Relaxed crystal structures

SiSb (P-6m2), relaxed in r2SCAN:
{"group": "P-6m2", "cell": {"a": 3.987, "c": 9.552}, "sites": [["Si", "2g", 0, 0, 0.1229], ["Sb", "2h", "1/3", "2/3", 0.2494]]}

Li2Mg3Si2 (R-3m), relaxed in r2SCAN:
{"group": "R-3m", "cell": {"a": 4.43, "c": 21.954}, "sites": [["Mg", "3a", 0, 0, 0], ["Mg", "6c", 0, 0, 0.1302], ["Li", "6c", 0, 0, 0.3859], ["Si", "6c", 0, 0, 0.2561]]}
